Relaxed surfaces of CsVCu2S4 (Ama2)

Miller indices refer to the conventional cell with roughly a = 7.3 Å, b = 18.9 Å, c = 5.4 Å. A slab's termination, or an adsorbate's site, needn't be the most stable one. Unless it was free, the lattice is the bulk crystal's, which may come from another functional.

A (010) slab (4 Cs, 8 Cu, 16 S and 4 V atoms), relaxed in r2SCAN+rVV10:
32
Lattice="5.3918 0 0 0 7.4158 0 0 0 33.0545" pbc="T T F"
S 4.16 5.562 8.168
Cs 3.995 1.854 8.543
S 1.305 3.777 9.919
V 0.035 5.562 9.89
Cu 2.732 5.562 9.936
S 1.305 7.347 9.919
S 4.168 5.562 11.723
Cu 0.118 3.712 11.857
Cu 0.118 7.412 11.857
S 4.173 1.854 11.986
S 1.306 0.075 13.795
V 0.041 1.854 13.808
Cu 2.731 1.854 13.757
S 1.306 3.633 13.795
Cs 4.079 5.562 15.284
S 4.144 1.854 15.533
S 1.449 5.562 17.522
Cs 1.383 1.854 17.771
V 2.737 5.562 19.246
S 4.002 3.783 19.26
Cu 0.035 5.562 19.297
S 4.002 7.341 19.26
S 1.477 5.562 21.068
Cu 2.814 0.004 21.197
Cu 2.814 3.704 21.197
S 1.473 1.854 21.332
S 4 0.069 23.135
Cu 0.037 1.854 23.118
S 4 3.639 23.135
V 2.731 1.854 23.164
Cs 1.299 5.562 24.512
S 1.464 1.854 24.887

A (010) slab (6 Cs, 12 Cu, 24 S and 6 V atoms), relaxed in r2SCAN+rVV10 with the first 18 atoms held:
48
Lattice="5.3918 0 0 0 7.4158 0 0 0 42.3902" pbc="T T F"
S 4.137 1.854 15.529
S 1.442 5.562 17.526
Cs 1.381 1.854 17.761
S 3.997 3.784 19.26
Cu 0.03 5.562 19.305
V 2.729 5.562 19.25
S 3.997 7.34 19.26
S 1.472 5.562 21.077
Cu 2.808 0 21.195
Cu 2.808 3.708 21.195
S 1.472 1.854 21.313
S 3.997 0.076 23.13
Cu 0.03 1.854 23.085
V 2.729 1.854 23.14
S 3.997 3.632 23.13
Cs 1.381 5.562 24.629
S 1.442 1.854 24.864
S 4.137 5.562 26.861
S 4.159 5.562 8.161
Cs 3.996 1.854 8.536
S 1.302 3.777 9.915
V 0.033 5.562 9.884
Cu 2.731 5.562 9.929
S 1.302 7.347 9.915
S 4.166 5.562 11.717
Cu 0.113 3.712 11.852
Cu 0.113 7.412 11.852
S 4.167 1.854 11.982
S 1.299 0.075 13.791
V 0.034 1.854 13.804
Cu 2.725 1.854 13.753
S 1.299 3.633 13.791
Cs 4.072 5.562 15.283
Cs 4.072 1.854 27.107
S 1.299 3.783 28.599
V 0.034 5.562 28.587
Cu 2.725 5.562 28.637
S 1.299 7.341 28.599
S 4.167 5.562 30.409
Cu 0.113 0.004 30.538
Cu 0.113 3.704 30.538
S 4.166 1.854 30.674
S 1.302 0.069 32.475
V 0.033 1.854 32.506
Cu 2.731 1.854 32.461
S 1.302 3.639 32.475
Cs 3.996 5.562 33.854
S 4.159 1.854 34.229
